Relaxed surfaces of La4Bi3 (I-43d)

Miller indices refer to the conventional cell with roughly a = 9.9 Å. A slab's termination, or an adsorbate's site, needn't be the most stable one. Unless it was free, the lattice is the bulk crystal's, which may come from another functional.

A (100) slab (36 Bi and 48 La atoms, net moment 31.4 μB), relaxed in r2SCAN+rVV10 with the first 38 atoms held:
84
Lattice="9.8598 0 0 0 19.7195 0 0 0 30.4296" pbc="T T F"
Bi 8.627 2.465 12.053
Bi 6.162 7.395 12.053
Bi 8.627 12.325 12.053
Bi 6.162 17.255 12.053
La 5.627 4.233 12.75
La 9.163 5.627 12.75
La 5.627 14.093 12.75
La 9.163 15.487 12.75
Bi 2.465 4.93 13.285
Bi 2.465 14.79 13.285
La 1.768 1.768 13.821
La 3.162 8.092 13.821
La 1.768 11.628 13.821
La 3.162 17.952 13.821
Bi 4.93 1.232 14.518
Bi 0 8.627 14.518
Bi 4.93 11.092 14.518
Bi 0 18.487 14.518
La 8.092 1.768 15.215
La 6.698 8.092 15.215
La 8.092 11.628 15.215
La 6.698 17.952 15.215
Bi 7.395 4.93 15.75
Bi 7.395 14.79 15.75
La 4.233 4.233 16.286
La 0.697 5.627 16.286
La 4.233 14.093 16.286
La 0.697 15.487 16.286
Bi 1.232 2.465 16.983
Bi 3.697 7.395 16.983
Bi 1.232 12.325 16.983
Bi 3.697 17.255 16.983
La 4.233 0.697 17.68
La 0.697 9.163 17.68
La 4.233 10.557 17.68
La 0.697 19.022 17.68
Bi 7.395 0 18.215
Bi 7.395 9.86 18.215
La 4.233 10.595 8.187
La 0.698 18.986 8.186
Bi 7.377 9.901 8.4
Bi 7.413 19.677 8.399
La 8.063 3.059 8.991
La 6.728 6.801 8.992
La 8.077 12.996 8.981
La 6.713 16.582 8.98
Bi 4.884 13.64 9.405
Bi 0.045 15.94 9.406
Bi 4.94 3.94 9.45
Bi 9.85 5.92 9.45
La 1.843 3.132 10.311
La 3.088 6.728 10.312
La 1.754 13.061 10.41
La 3.175 16.519 10.41
Bi 2.516 9.893 10.917
Bi 2.415 19.686 10.918
La 5.518 0.726 11.117
La 9.273 9.134 11.117
La 5.672 10.569 11.335
La 9.119 19.01 11.335
La 8.046 3.143 18.579
La 6.743 6.717 18.579
La 8.049 12.999 18.582
La 6.74 16.58 18.582
Bi 4.846 3.838 19.627
Bi 0.084 6.023 19.627
Bi 4.844 13.697 19.625
Bi 0.086 15.882 19.625
La 1.58 3.025 20.184
La 3.35 6.836 20.184
La 1.576 12.883 20.187
La 3.354 16.696 20.186
Bi 2.466 0 20.55
Bi 2.464 9.86 20.55
La 5.633 0.912 21.116
La 9.155 8.948 21.119
La 5.63 10.775 21.127
La 9.16 18.805 21.124
La 7.395 4.93 21.588
La 7.394 14.789 21.586
Bi 8.67 2.09 21.916
Bi 6.119 7.769 21.918
Bi 8.667 11.951 21.921
Bi 6.123 17.629 21.92

A (100) slab (18 Bi and 24 La atoms, net moment 12.3 μB), relaxed in r2SCAN+rVV10 with the first 17 atoms held:
42
Lattice="9.8598 0 0 0 9.8598 0 0 0 29.8943" pbc="T T F"
La 0.697 0.697 12.215
La 9.163 4.233 12.215
Bi 0 7.395 12.75
La 3.162 6.698 13.285
La 6.698 8.092 13.285
Bi 3.697 0 13.982
Bi 6.162 4.93 13.982
La 6.698 1.768 14.679
La 3.162 3.162 14.679
Bi 0 2.465 15.215
La 9.163 5.627 15.75
La 0.697 9.163 15.75
Bi 2.465 6.162 16.447
Bi 7.395 8.627 16.447
La 5.627 5.627 17.144
La 4.233 9.163 17.144
Bi 4.93 2.465 17.68
Bi 4.93 2.465 8.006
La 8.011 1.91 8.499
La 1.849 3.02 8.499
Bi 8.933 4.957 8.933
Bi 0.926 9.833 8.933
La 1.779 6.804 9.875
La 8.081 7.985 9.875
Bi 4.93 7.395 10.385
La 4.198 0.618 10.666
La 5.662 4.312 10.666
Bi 7.348 1.236 11.543
Bi 2.511 3.694 11.543
La 8.147 1.817 18.244
La 1.713 3.113 18.244
Bi 8.653 5.017 18.881
Bi 1.207 9.772 18.881
La 1.852 6.627 19.7
La 8.007 8.163 19.7
Bi 4.93 7.395 20.026
La 4.222 0.665 20.562
La 5.638 4.265 20.562
Bi 7.253 1.307 21.478
Bi 2.607 3.623 21.478
La 0.609 1.033 21.764
La 9.251 3.897 21.764

A (211) slab (18 Bi and 24 La atoms, net moment 16.1 μB), relaxed in r2SCAN+rVV10 with the first 18 atoms held:
42
Lattice="8.5388 0 0 0 13.9438 0 0 0 27.4107" pbc="T T F"
La 3.867 0 11.54
La 8.136 6.972 11.54
La 5.29 9.472 11.845
La 1.021 11.444 11.845
La 2.631 3.486 12.414
La 6.9 3.486 12.414
Bi 0.712 0.871 12.918
Bi 4.981 6.1 12.918
La 2.444 7.958 13.858
Bi 7.827 9.586 13.924
Bi 3.558 11.329 13.924
La 6.713 12.958 13.858
Bi 4.981 1.743 14.427
Bi 0.712 5.229 14.427
La 2.444 0 15.565
La 6.713 6.972 15.565
La 8.136 2.5 15.87
La 3.867 4.472 15.87
La 2.466 2.232 8.079
La 6.736 4.74 8.079
La 8.466 10.331 8.679
La 4.197 10.585 8.679
Bi 6.266 7.938 8.771
Bi 1.996 12.978 8.771
La 8.12 1.003 9.86
Bi 5.008 2.657 9.907
Bi 0.739 4.315 9.907
La 3.85 5.969 9.86
Bi 2.196 8.712 10.445
Bi 6.465 12.203 10.445
La 1.158 10.356 16.668
La 5.428 10.56 16.668
Bi 3.483 7.827 16.902
Bi 7.753 13.089 16.902
La 5.157 1.021 17.82
La 0.888 5.951 17.82
Bi 2.215 2.715 18.02
Bi 6.485 4.257 18.02
Bi 7.588 8.667 18.488
Bi 3.319 12.249 18.488
La 0.954 0.175 19.262
La 5.223 6.797 19.262

A (310) slab (24 Bi and 32 La atoms, net moment 22.5 μB), relaxed in r2SCAN+rVV10 with the first 25 atoms held:
56
Lattice="9.8598 0 0 -4.9299 15.5897 0 0 0 27.7731" pbc="T T F"
Bi -2.465 8.185 12.107
Bi 0 12.082 12.107
La 0.697 2.236 12.158
La 4.233 7.354 12.395
La 1.768 15.149 12.395
Bi 1.232 5.456 12.497
La 4.233 3.559 12.599
La -3.162 11.354 12.599
La 0.697 8.677 12.835
Bi 7.395 2.728 12.887
Bi 4.93 14.42 12.887
La -1.768 14.708 13.717
Bi 3.697 10.133 14.056
La 8.092 5.559 14.394
Bi 2.465 1.949 15.225
Bi 4.93 5.846 15.225
La 0.697 11.59 15.276
La 9.163 1.118 15.513
La 6.698 8.913 15.513
Bi 1.232 14.81 15.615
La 1.768 5.118 15.717
La 4.233 12.913 15.717
La 5.627 2.441 15.953
Bi 0 8.185 16.005
Bi -2.465 12.082 16.005
Bi -1.264 7.116 8.031
La 3.059 2.379 8.375
Bi -0.056 2.8 8.951
La 5.746 8.377 9.022
Bi 2.364 14.255 9.086
La 1.586 5.854 9.278
Bi -3.494 11.662 9.282
La -0.762 13.69 9.331
La 6.684 1.849 9.534
Bi 4.819 4.962 9.57
La -0.566 9.803 9.574
La -4.393 14.894 9.672
Bi 2.57 8.864 9.868
La 7.954 5.309 10.613
Bi 3.659 0.77 11.007
La 3.21 11.745 11.068
Bi 8.59 3.91 17.121
La 3.185 8.563 17.114
La -1.755 14.929 17.468
Bi 2.389 11.45 18.323
La 5.471 5.343 18.431
La -0.771 10.553 18.478
Bi 5.005 15.269 18.547
La 1.787 2.78 18.562
La 1.81 14.608 18.723
La -0.74 6.621 18.767
Bi 6.318 8.562 18.824
La 5.586 11.802 18.881
Bi 2.369 5.966 19.016
Bi 4.876 1.821 19.183
La 8.042 2.26 19.761

A (321) slab (24 Bi and 32 La atoms, net moment 22.8 μB), relaxed in r2SCAN+rVV10 with the first 27 atoms held:
56
Lattice="8.5388 0 0 -2.8463 21.2995 0 0 0 27.671" pbc="T T F"
Bi 6.404 9.699 11.816
La -0.402 12.486 11.773
La -0.402 4.349 11.946
La 2.631 0.761 12.145
La 6.9 0.761 12.145
Bi 4.981 14.073 12.145
Bi -2.135 19.398 12.145
Bi 0.712 15.784 12.475
La 5.29 6.746 12.718
La 3.867 17.396 12.718
Bi 4.981 3.233 13.133
La 1.021 8.683 13.09
La 3.867 11.195 13.263
Bi 2.135 19.968 13.792
La 2.444 4.879 14.408
Bi 0.712 2.092 14.451
La -0.402 18.042 14.581
Bi -0.712 6.466 14.78
Bi 0.712 11.791 14.78
La -1.639 14.453 14.78
La 2.631 14.453 14.78
Bi 3.558 8.177 15.11
La 6.713 9.789 15.353
La 5.29 20.439 15.353
La 3.867 1.076 15.725
Bi 4.981 16.926 15.769
La 6.713 3.588 15.898
La 6.729 2.842 8.302
Bi 3.697 17.176 9.253
La 5.092 20.097 9.275
Bi 4.895 0.434 9.431
Bi 6.213 5.847 9.45
Bi 0.734 1.948 9.82
La -0.086 8.217 9.778
La 4.142 8.463 9.794
La 3.79 3.638 10.153
La 2.481 14.317 10.187
Bi 2.002 10.833 10.35
La -1.866 16.333 10.488
La 1.101 18.754 10.602
Bi 2.18 6.271 11.201
Bi 4.88 12.432 16.383
La 2.327 18.567 16.959
Bi 0.566 15.678 17.15
La 2.464 10.406 17.166
Bi 3.507 4.195 17.402
La 1.15 6.679 17.502
La 5.582 6.859 17.531
Bi -0.604 20.207 17.498
Bi 6.492 0.42 17.791
La -0.651 12.554 17.771
La 0.907 2.132 17.893
La -1.798 17.454 18.246
Bi -0.526 9.318 18.339
Bi 7.63 4.674 19.066
La 5.264 2.7 19.479

A (411) slab (30 Bi and 40 La atoms, net moment 24.2 μB), relaxed in r2SCAN+rVV10 with the first 28 atoms held:
70
Lattice="13.9438 0 0 -6.9719 14.7896 0 0 0 27.741" pbc="T T F"
Bi -4.357 13.146 11.673
La 6.972 3.984 11.787
La 3.486 5.411 12.292
Bi 6.1 7.395 12.254
La 11.444 2.697 12.468
La 7.958 10.092 12.468
Bi 5.229 11.914 12.544
Bi -2.614 9.038 12.835
La 6.972 14.665 12.949
Bi 0.871 3.287 13.416
La 3.486 1.303 13.454
La -0.986 5.984 13.63
La 2.5 13.379 13.63
Bi 1.743 7.806 13.706
Bi 9.586 4.93 13.997
La 0 10.557 14.111
La -3.486 11.984 14.616
Bi -0.871 13.968 14.578
La 7.958 1.876 14.792
La 4.472 9.27 14.792
Bi 5.229 3.697 14.868
Bi 11.329 0.822 15.159
La 6.972 6.449 15.273
Bi 7.843 9.86 15.74
La -3.486 7.876 15.778
La 2.5 5.162 15.954
La 5.986 12.557 15.954
Bi -5.229 14.379 16.03
La 4.632 4.326 8.171
Bi 7.824 4.925 8.716
La 2.306 0.339 9.145
La 10.32 2.93 9.11
La 6.029 7.576 9.072
Bi 8.693 9.435 9.176
Bi 2.712 6.681 9.271
La 6.963 12.199 9.597
Bi 12.989 0.799 9.759
La 1.013 3.538 10.143
La -2.593 10.931 10.146
La 3.446 13.473 10.151
Bi -1.711 5.248 10.286
Bi 4.355 2.423 10.611
La 0.024 7.982 10.7
Bi 0.768 11.429 10.859
La 9.547 6.803 11.063
La 3.46 9.494 11.191
La -0.988 14.222 11.314
Bi 8.709 1.18 11.443
Bi 2.571 11.588 16.316
La 0.02 2.342 16.397
Bi -0.873 5.744 16.845
La 0.958 8.527 17.024
Bi -1.744 10.295 17.03
La 4.488 1.039 17.081
La 10.33 3.796 17.203
Bi 4.188 7.413 17.672
La -0.115 12.978 17.84
Bi 7.797 1.552 18.088
La 5.994 4.403 18.168
La -4.446 11.694 18.168
La 3.635 14.553 18.203
Bi 8.663 6.346 18.262
La 6.829 8.964 18.595
Bi 2.706 3.209 18.686
La 3.523 10.473 19.099
Bi 6.256 12.267 19.301
La 1.133 0.248 19.394
Bi 12.333 2.216 19.446
La 0.174 4.745 19.593
Bi -2.739 13.91 19.661

A (111) slab (24 Bi and 32 La atoms, net moment 21.7 μB), relaxed in r2SCAN+rVV10 with the first 28 atoms held:
56
Lattice="13.9438 0 0 6.9719 12.0757 0 0 0 28.635" pbc="T T F"
Bi 6.1 1.509 11.78
Bi 9.586 4.528 11.78
Bi 5.229 6.038 11.78
La 12.958 3.456 12.089
La 18.416 9.494 12.089
La 10.458 11.201 12.089
La 13.944 8.05 12.276
Bi 11.329 0.503 13.203
Bi 1.743 2.013 13.203
Bi 7.843 9.56 13.203
La 16.444 5.469 13.513
La 10.458 7.176 13.513
La 14.93 11.506 13.513
La 6.972 4.025 13.699
Bi 13.072 5.535 14.627
Bi 16.558 8.554 14.627
Bi 12.201 10.063 14.627
La 4.472 1.443 14.936
La 10.458 3.151 14.936
La 5.986 7.481 14.936
La 0 0 15.122
Bi 7.843 1.509 16.05
Bi 4.357 4.528 16.05
Bi 8.715 6.038 16.05
La 14.93 3.456 16.359
La 9.472 9.494 16.359
La 17.43 11.201 16.359
La 13.944 8.05 16.546
La 15.08 3.145 8.153
La 9.128 9.519 8.153
La 17.623 11.487 8.153
Bi 2.864 0.475 8.876
Bi 12.1 2.243 8.876
Bi 5.951 9.358 8.876
La 11.544 5.495 9.392
La 17.357 7.25 9.392
La 12.93 11.406 9.392
Bi 14.826 5.507 10.352
Bi 11.3 8.558 10.352
Bi 15.706 10.086 10.352
La 0 0 10.697
La 9.435 1.465 10.725
La 3.523 3.172 10.725
La 7.957 7.438 10.725
Bi 2.675 0.603 17.475
Bi 12.084 2.015 17.475
Bi 6.157 9.458 17.475
La 6.972 4.025 17.699
La 11.546 5.494 17.729
La 17.357 7.252 17.729
La 12.929 11.405 17.729
La 0 0 18.938
Bi 14.727 5.53 18.879
Bi 11.369 8.632 18.879
Bi 15.735 9.989 18.879
La 13.944 8.05 20.461

A (332) slab (30 Bi and 40 La atoms, net moment 23.9 μB), relaxed in r2SCAN+rVV10 with the first 30 atoms held:
70
Lattice="13.9438 0 0 0 16.3506 0 0 0 27.6368" pbc="T T F"
Bi 4.357 7.06 11.533
Bi 9.586 15.236 11.533
La 0.986 6.058 12.024
La 12.958 14.234 12.024
Bi 7.843 4.088 12.059
Bi 6.1 12.263 12.059
La 10.458 1.794 12.778
La 3.486 9.969 12.778
La 2.5 0.113 13.075
La 11.444 8.288 13.075
Bi 12.201 4.831 13.373
Bi 1.743 13.006 13.373
La 6.972 6.899 13.51
La 6.972 15.074 13.51
Bi 2.614 3.344 13.635
Bi 11.329 11.52 13.635
La 5.986 2.342 14.126
La 7.958 10.518 14.126
Bi 13.072 0.372 14.161
Bi 0.871 8.547 14.161
La 3.486 6.253 14.88
La 10.458 14.429 14.88
La 9.472 4.572 15.177
La 4.472 12.747 15.177
Bi 8.715 1.115 15.475
Bi 5.229 9.29 15.475
La 0 3.183 15.613
La 0 11.358 15.613
Bi 9.586 7.804 15.737
Bi 4.357 15.979 15.737
La 12.819 5.037 8.218
La 1.125 13.212 8.218
La 3.351 1.265 8.784
La 10.593 9.44 8.784
Bi 1.855 4.235 9.049
Bi 12.088 12.411 9.049
La 2.27 7.562 9.113
La 11.674 15.737 9.113
Bi 11.07 2.568 9.387
Bi 2.874 10.743 9.387
Bi 13.007 7.777 9.98
Bi 0.937 15.952 9.98
La 7.985 1.516 10.087
La 5.959 9.691 10.087
La 10.408 5.552 10.723
La 3.536 13.727 10.723
La 4.504 3.845 10.99
La 9.439 12.02 10.99
Bi 5.203 0.412 11.28
La 13.932 2.468 11.287
Bi 8.741 8.588 11.28
La 0.012 10.644 11.287
Bi 6.177 4.734 16.276
Bi 7.767 12.909 16.276
La 12.834 6.9 16.395
La 1.11 15.075 16.395
La 3.416 2.655 16.902
La 10.528 10.831 16.902
La 11.561 0.923 17.22
La 2.383 9.098 17.22
La 6.92 7.525 17.393
La 7.024 15.701 17.393
Bi 1.835 5.641 17.584
Bi 12.109 13.816 17.584
Bi 11.35 4.194 17.805
Bi 2.594 12.369 17.805
Bi 0.788 1.241 18.423
Bi 13.155 9.416 18.423
La 13.924 4.032 19.462
La 0.02 12.208 19.462
